Relaxed point defects in GeMg2Te4 (I-4)

Each is one defect in a periodic cell, named by the atoms that it adds and removes. Nearby atoms may have rearranged, and its site needn't be the most stable one. Unless it was free, the lattice is the bulk crystal's, which may come from another functional.

One interstitial Ag atom (AgGe8Mg16Te32), relaxed in r2SCAN+rVV10 with the lattice free:
57
Lattice="-12.3585 0 0 0 -12.3585 0 18.5378 18.5378 12.2055" pbc="T T T"
Mg -9.272 -9.284 0.028
Ge -12.333 -6.167 0.006
Ge -6.206 -6.19 0.006
Mg -9.266 -3.074 0.028
Te -1.492 -1.542 1.467
Te -4.689 1.542 1.467
Te -7.814 -7.467 1.637
Te -1.602 -7.451 1.613
Te -4.578 -4.907 1.613
Te 1.634 -4.891 1.637
Te -7.772 -1.28 1.651
Te 1.592 1.28 1.651
Mg -6.236 -3.165 2.998
Mg 0.056 3.165 2.998
Mg 0.075 -3.146 3.139
Ag -3.09 0 3.068
Mg -6.255 3.146 3.139
Te -1.81 -4.681 4.486
Te 4.377 -4.723 4.5
Te 1.817 -1.488 4.523
Te 4.361 1.488 4.523
Te -4.37 4.682 4.486
Te 1.801 4.724 4.5
Te -4.632 -1.598 4.669
Te -1.548 1.599 4.669
Ge 3.078 3.116 6.131
Mg -0.016 6.183 6.109
Mg 6.194 6.177 6.109
Ge 3.101 9.243 6.131
Mg 0.106 -0.062 6.247
Mg 6.072 0.062 6.247
Ge 9.247 3.117 6.169
Ge 9.289 9.242 6.169
Te 4.703 4.4 7.732
Te 1.475 7.959 7.732
Te 1.512 1.827 7.793
Te 7.67 1.799 7.784
Te 10.875 4.407 7.754
Te 7.662 7.952 7.754
Te 4.666 10.532 7.793
Te 10.867 10.56 7.784
Mg 3.089 6.18 9.141
Mg 9.268 6.18 9.171
Mg 3.089 12.359 9.171
Mg 9.268 12.359 9.201
Te 13.621 10.782 10.549
Te 4.916 13.936 10.549
Te 7.496 4.573 10.588
Te 13.649 4.581 10.558
Te 4.888 7.778 10.558
Te 11.041 7.786 10.588
Te 7.489 10.745 10.61
Te 11.048 13.973 10.61
Mg 15.51 9.376 12.095
Mg 15.386 15.342 12.095
Ge 6.206 6.201 12.173
Ge 12.331 6.159 12.173
